Relaxed point defects in Zr3N4 (P63/m)

Each is one defect in a periodic cell, named by the atoms that it adds and removes. Nearby atoms may have rearranged, and its site needn't be the most stable one. Unless it was free, the lattice is the bulk crystal's, which may come from another functional.

One interstitial He atom (HeN32Zr24), relaxed in r2SCAN with the lattice free:
57
Lattice="4.3293 7.4986 0 4.3293 -7.4986 0 0 0 -12.9545" pbc="T T T"
N 4.291 -2.53 -12.195
He 8.62 -0.03 -12.092
N 5.497 0.277 -12.134
Zr 3.258 0.992 -12.113
Zr 6.086 2.313 -12.113
N 1.789 2.521 -12.134
Zr 3.528 4.102 -12.113
N 5.587 4.611 -12.134
N 4.291 2.469 -10.558
N 3.005 -4.701 -10.514
Zr 5.049 -4.164 -10.494
N 6.814 -2.557 -10.514
Zr 2.497 -2.369 -10.494
Zr 5.327 -1.057 -10.494
N 3.053 -0.331 -10.514
N 4.291 -2.53 -8.969
N 5.519 0.27 -8.895
Zr 3.253 0.996 -8.877
Zr 6.086 2.307 -8.877
N 1.773 2.505 -8.895
Zr 3.535 4.105 -8.877
N 5.581 4.632 -8.895
N 2.999 -4.682 -7.275
Zr 5.05 -4.165 -7.255
N 6.801 -2.573 -7.275
Zr 2.495 -2.37 -7.255
Zr 5.327 -1.054 -7.255
N 3.073 -0.334 -7.275
N 4.291 2.469 -7.327
N 4.291 -2.53 -5.713
N 5.53 0.268 -5.656
N 1.766 2.497 -5.656
N 5.578 4.642 -5.656
Zr 3.252 0.997 -5.637
Zr 6.085 2.306 -5.637
Zr 3.535 4.105 -5.637
N 4.291 2.469 -4.108
N 2.999 -4.683 -4.037
Zr 5.05 -4.165 -4.019
N 6.802 -2.572 -4.037
Zr 2.495 -2.37 -4.019
Zr 5.327 -1.055 -4.019
N 3.072 -0.334 -4.037
N 4.291 -2.53 -2.46
N 5.517 0.271 -2.417
Zr 3.253 0.995 -2.396
Zr 6.087 2.307 -2.396
N 1.775 2.507 -2.417
Zr 3.534 4.105 -2.396
N 5.582 4.63 -2.417
N 4.291 2.469 -0.87
N 3.006 -4.704 -0.798
Zr 5.048 -4.164 -0.781
N 6.817 -2.556 -0.798
Zr 2.498 -2.368 -0.781
Zr 5.328 -1.058 -0.781
N 3.05 -0.33 -0.798
